Relaxed surfaces of NbScHf2Ge8 (Imm2)

Miller indices refer to the conventional cell with roughly a = 3.8 Å, b = 3.8 Å, c = 29.9 Å. A slab's termination, or an adsorbate's site, needn't be the most stable one. Unless it was free, the lattice is the bulk crystal's, which may come from another functional.

A (001) slab (8 Ge, 2 Hf, 1 Nb and 1 Sc atoms), relaxed in RPBE with the first 8 atoms held:
12
Lattice="3.8268 0 0 0 3.8317 0 0 0 27.7564" pbc="T T F"
Ge 1.913 0 6.215
Ge 0 1.916 6.214
Hf 1.913 1.916 8.622
Ge 0 0 8.91
Ge 1.913 0 10.934
Hf 0 1.916 11.614
Ge 0 0 13.794
Ge 1.913 1.916 13.807
Nb 1.913 0 15.839
Ge 0 1.916 16.616
Ge 0 0 18.667
Sc 1.913 1.916 18.773

A (001) slab with H added as an adsorbate (16 Ge, 1 H, 4 Hf, 2 Nb and 2 Sc atoms), relaxed in RPBE with the first 16 atoms held:
25
Lattice="3.8268 3.8317 0 -3.8268 3.8317 0 0 0 27.7564" pbc="T T F"
Ge 0 1.916 6.214
Ge -1.913 3.832 6.215
Ge 1.913 3.832 6.215
Ge 0 5.748 6.214
Hf -1.913 1.916 8.622
Hf 1.913 1.916 8.622
Ge 0 0 8.91
Ge 0 3.832 8.91
Ge -1.913 3.832 10.934
Ge 1.913 3.832 10.934
Hf 0 1.916 11.614
Hf 0 5.748 11.614
Ge 0 0 13.794
Ge -1.913 1.916 13.807
Ge 1.913 1.916 13.807
Ge 0 3.832 13.794
Nb -1.913 3.831 15.866
Nb 1.913 3.831 15.866
Ge 0 1.916 16.605
Ge 0 5.749 16.552
Ge 0 3.968 18.487
Ge 0 7.542 18.485
Sc -1.75 1.923 18.873
Sc 1.75 1.923 18.873
H 0 1.923 20.038

A (001) slab with H added as an adsorbate (16 Ge, 1 H, 4 Hf, 2 Nb and 2 Sc atoms), relaxed in RPBE with the first 16 atoms held:
25
Lattice="3.8268 3.8317 0 -3.8268 3.8317 0 0 0 27.7564" pbc="T T F"
Ge 0 1.916 6.214
Ge -1.913 3.832 6.215
Ge 1.913 3.832 6.215
Ge 0 5.748 6.214
Hf -1.913 1.916 8.622
Hf 1.913 1.916 8.622
Ge 0 0 8.91
Ge 0 3.832 8.91
Ge -1.913 3.832 10.934
Ge 1.913 3.832 10.934
Hf 0 1.916 11.614
Hf 0 5.748 11.614
Ge 0 0 13.794
Ge -1.913 1.916 13.807
Ge 1.913 1.916 13.807
Ge 0 3.832 13.794
Nb -1.913 3.827 15.867
Nb 1.913 3.836 15.867
Ge 0.009 1.916 16.585
Ge -0.009 5.748 16.585
Ge 0 0 18.462
Ge 0 3.832 18.462
Sc -1.913 1.916 18.825
Sc 1.913 1.916 18.947
H 1.913 1.916 20.808

A (001) slab (16 Ge, 4 Hf, 2 Nb and 2 Sc atoms), relaxed in RPBE with the first 16 atoms held:
24
Lattice="3.8268 3.8317 0 -3.8268 3.8317 0 0 0 27.7564" pbc="T T F"
Ge 0 1.916 6.214
Ge -1.913 3.832 6.215
Ge 1.913 3.832 6.215
Ge 0 5.748 6.214
Hf -1.913 1.916 8.622
Hf 1.913 1.916 8.622
Ge 0 0 8.91
Ge 0 3.832 8.91
Ge -1.913 3.832 10.934
Ge 1.913 3.832 10.934
Hf 0 1.916 11.614
Hf 0 5.748 11.614
Ge 0 0 13.794
Ge -1.913 1.916 13.807
Ge 1.913 1.916 13.807
Ge 0 3.832 13.794
Nb -1.915 3.832 15.845
Nb 1.915 3.832 15.845
Ge 0 1.918 16.616
Ge 0 5.746 16.617
Ge 0 0.001 18.666
Ge 0 3.833 18.673
Sc -1.914 1.917 18.773
Sc 1.914 1.917 18.773

A (116) slab (32 Ge, 8 Hf, 4 Nb and 4 Sc atoms), relaxed in RPBE with the first 24 atoms held:
48
Lattice="5.4154 0 0 -0.0103 17.0449 0 0 0 22.505" pbc="T T F"
Hf 0.01 4.619 9.931
Ge 4.07 7.439 9.92
Nb 1.359 13.074 9.895
Ge 2.711 15.888 9.88
Ge 1.366 2.03 10.068
Ge 4.074 2.037 10.072
Ge 0.007 10.598 10.093
Ge 2.715 10.609 10.099
Ge 2.718 5.165 10.228
Hf 1.362 8.036 10.244
Ge 4.067 13.676 10.221
Sc 0.003 16.471 10.196
Hf 2.721 3.328 12.312
Ge 1.366 6.148 12.301
Nb 4.07 11.783 12.275
Ge 0.007 14.597 12.261
Ge 4.077 0.74 12.449
Ge 1.369 0.747 12.452
Ge 0.01 9.319 12.479
Ge 2.718 9.308 12.473
Ge 0.014 3.875 12.608
Hf 4.074 6.746 12.625
Ge 1.362 12.385 12.602
Sc 2.715 15.18 12.577
Ge 5.344 16.832 7.237
Ge 1.41 8.695 7.35
Ge 4.043 3.313 7.643
Ge 5.364 6.602 7.588
Ge 0.009 11.944 7.58
Ge 2.734 11.934 7.557
Ge 1.446 14.844 7.604
Ge 1.375 3.343 7.667
Sc 2.666 0.674 7.81
Hf 2.655 6.009 7.756
Nb 4.117 14.42 7.812
Hf 4.084 9.298 7.951
Nb 1.405 10.536 14.47
Hf 0.007 2.114 14.614
Hf 1.428 5.385 14.803
Ge 2.703 13.095 14.812
Sc 5.404 13.841 14.83
Ge 4.109 16.586 14.84
Ge 4.14 4.802 14.944
Ge 1.339 16.615 14.889
Ge 0.061 8.046 15.007
Ge 2.721 8.064 14.973
Ge 4.134 11.002 15.055
Ge 2.702 2.683 15.229

A (116) slab (32 Ge, 8 Hf, 4 Nb and 4 Sc atoms), relaxed in RPBE with the first 24 atoms held:
48
Lattice="5.4154 0 0 -0.0103 17.0449 0 0 0 22.505" pbc="T T F"
Ge 2.702 2.683 6.026
Ge 0.061 8.046 6.248
Ge 4.134 11.002 6.2
Ge 4.14 4.802 6.312
Ge 2.721 8.064 6.282
Ge 2.703 13.095 6.443
Sc 5.404 13.841 6.425
Ge 1.339 16.615 6.366
Ge 4.109 16.586 6.415
Hf 1.428 5.385 6.452
Hf 0.007 2.114 6.641
Nb 1.405 10.536 6.785
Ge 0.014 3.875 8.647
Hf 4.074 6.746 8.63
Ge 1.362 12.385 8.653
Sc 2.715 15.18 8.678
Ge 1.369 0.747 8.803
Ge 4.077 0.74 8.806
Ge 0.01 9.319 8.776
Ge 2.718 9.308 8.782
Hf 2.721 3.328 8.943
Ge 1.366 6.148 8.954
Nb 4.07 11.783 8.98
Ge 0.007 14.597 8.994
Ge 2.709 5.058 11.028
Ge 4.085 13.55 10.972
Hf 1.334 8.005 11.08
Sc 0.024 16.448 11.122
Ge 0.022 10.603 11.223
Ge 2.718 10.621 11.214
Ge 1.34 2.065 11.338
Ge 4.06 2.06 11.33
Hf 0.003 4.66 11.335
Ge 4.07 7.331 11.316
Nb 1.385 13.06 11.267
Ge 2.69 15.741 11.422
Hf 4.078 9.243 13.288
Nb 4.111 14.363 13.4
Sc 2.662 0.622 13.463
Hf 2.657 6.005 13.49
Ge 4.036 3.35 13.701
Ge 1.357 3.369 13.682
Ge 5.366 6.574 13.687
Ge 0.036 11.922 13.664
Ge 2.747 11.907 13.705
Ge 1.433 14.775 13.66
Ge 1.4 8.673 13.948
Ge 5.334 16.77 14.055

A (116) slab with H added as an adsorbate (32 Ge, 1 H, 8 Hf, 4 Nb and 4 Sc atoms), relaxed in RPBE with the first 24 atoms held:
49
Lattice="5.4154 0 0 -0.0103 17.0449 0 0 0 22.505" pbc="T T F"
Ge 5.344 16.832 5.987
Ge 1.41 8.695 6.1
Ge 5.364 6.602 6.338
Ge 0.009 11.944 6.33
Ge 2.734 11.934 6.307
Ge 1.375 3.343 6.417
Ge 4.043 3.313 6.393
Ge 1.446 14.844 6.354
Hf 2.655 6.009 6.506
Sc 2.666 0.674 6.56
Nb 4.117 14.42 6.562
Hf 4.084 9.298 6.701
Nb 1.359 13.074 8.645
Ge 2.711 15.888 8.63
Hf 0.01 4.619 8.681
Ge 4.07 7.439 8.67
Ge 1.366 2.03 8.818
Ge 4.074 2.037 8.822
Ge 0.007 10.598 8.843
Ge 2.715 10.609 8.849
Sc 0.003 16.471 8.946
Ge 2.718 5.165 8.978
Hf 1.362 8.036 8.994
Ge 4.067 13.676 8.971
Ge 1.382 6.259 11.042
Nb 4.056 11.825 11.035
Ge -0.001 14.658 11.02
Hf 2.739 3.364 11.136
Ge 1.355 0.751 11.275
Hf 4.085 6.75 11.334
Ge 0.011 9.304 11.27
Ge 2.74 9.301 11.26
Ge 1.379 12.448 11.276
Ge 4.072 0.78 11.354
Ge 0.005 4.02 11.372
Sc 2.714 15.185 11.418
Nb 1.422 10.592 13.2
Hf 0.255 2.249 13.426
Ge 2.712 13.122 13.544
Ge 4.02 4.869 13.639
Hf 1.321 5.479 13.565
Sc 0.012 13.844 13.569
Ge 1.37 16.628 13.685
Ge 0.063 8.099 13.799
Ge 2.743 8.102 13.753
Ge 4.142 11.045 13.802
Ge 4.151 16.619 13.751
Ge 2.94 2.376 13.91
H 1.057 3.743 14.549

A (116) slab with H added as an adsorbate (32 Ge, 1 H, 8 Hf, 4 Nb and 4 Sc atoms), relaxed in RPBE with the first 24 atoms held:
49
Lattice="5.4154 0 0 -0.0103 17.0449 0 0 0 22.505" pbc="T T F"
Ge 2.702 2.683 6.026
Ge 0.061 8.046 6.248
Ge 4.134 11.002 6.2
Ge 4.14 4.802 6.312
Ge 2.721 8.064 6.282
Ge 2.703 13.095 6.443
Sc 5.404 13.841 6.425
Ge 1.339 16.615 6.366
Ge 4.109 16.586 6.415
Hf 1.428 5.385 6.452
Hf 0.007 2.114 6.641
Nb 1.405 10.536 6.785
Ge 0.014 3.875 8.647
Hf 4.074 6.746 8.63
Ge 1.362 12.385 8.653
Sc 2.715 15.18 8.678
Ge 1.369 0.747 8.803
Ge 4.077 0.74 8.806
Ge 0.01 9.319 8.776
Ge 2.718 9.308 8.782
Hf 2.721 3.328 8.943
Ge 1.366 6.148 8.954
Nb 4.07 11.783 8.98
Ge 0.007 14.597 8.994
Ge 2.712 5.072 11.019
Ge 4.078 13.563 10.971
Hf 1.337 8.006 11.078
Sc -0.003 16.445 11.121
Ge 0.02 10.606 11.228
Ge 2.714 10.617 11.212
Ge 4.061 2.065 11.296
Hf 0.007 4.656 11.342
Ge 4.075 7.326 11.323
Nb 1.379 13.059 11.26
Ge 1.345 2.06 11.391
Ge 2.671 15.752 11.415
Hf 4.08 9.249 13.287
Nb 4.045 14.353 13.422
Sc 2.85 0.582 13.477
Hf 2.661 6.007 13.488
Ge 1.348 14.819 13.618
Ge 4.056 3.323 13.67
Ge 1.368 3.383 13.745
Ge 5.368 6.566 13.69
Ge 0.035 11.92 13.666
Ge 2.745 11.901 13.705
Ge 0.084 0.085 13.953
Ge 1.395 8.667 13.953
H 3.939 15.993 14.466

A (116) slab (32 Ge, 8 Hf, 4 Nb and 4 Sc atoms), relaxed in RPBE with the first 24 atoms held:
48
Lattice="5.4154 0 0 -0.0103 17.0449 0 0 0 22.505" pbc="T T F"
Ge 5.344 16.832 5.987
Ge 1.41 8.695 6.1
Ge 5.364 6.602 6.338
Ge 0.009 11.944 6.33
Ge 2.734 11.934 6.307
Ge 1.375 3.343 6.417
Ge 4.043 3.313 6.393
Ge 1.446 14.844 6.354
Hf 2.655 6.009 6.506
Sc 2.666 0.674 6.56
Nb 4.117 14.42 6.562
Hf 4.084 9.298 6.701
Nb 1.359 13.074 8.645
Ge 2.711 15.888 8.63
Hf 0.01 4.619 8.681
Ge 4.07 7.439 8.67
Ge 1.366 2.03 8.818
Ge 4.074 2.037 8.822
Ge 0.007 10.598 8.843
Ge 2.715 10.609 8.849
Sc 0.003 16.471 8.946
Ge 2.718 5.165 8.978
Hf 1.362 8.036 8.994
Ge 4.067 13.676 8.971
Ge 1.395 6.252 11.041
Nb 4.042 11.822 11.035
Ge 5.397 14.676 11.037
Hf 2.759 3.366 11.127
Ge 1.358 0.767 11.305
Ge 4.071 0.767 11.316
Ge 0.004 9.301 11.271
Ge 2.731 9.303 11.257
Ge 1.365 12.45 11.281
Ge 0.016 4.039 11.369
Hf 4.096 6.743 11.361
Sc 2.696 15.181 11.43
Nb 1.409 10.587 13.201
Hf 0.014 2.199 13.375
Hf 1.432 5.428 13.546
Ge 2.694 13.111 13.545
Sc 5.402 13.849 13.579
Ge 4.143 4.869 13.721
Ge 2.735 8.094 13.739
Ge 4.123 16.624 13.697
Ge 1.341 16.671 13.712
Ge 0.07 8.084 13.8
Ge 4.129 11.039 13.801
Ge 2.713 2.75 14.028
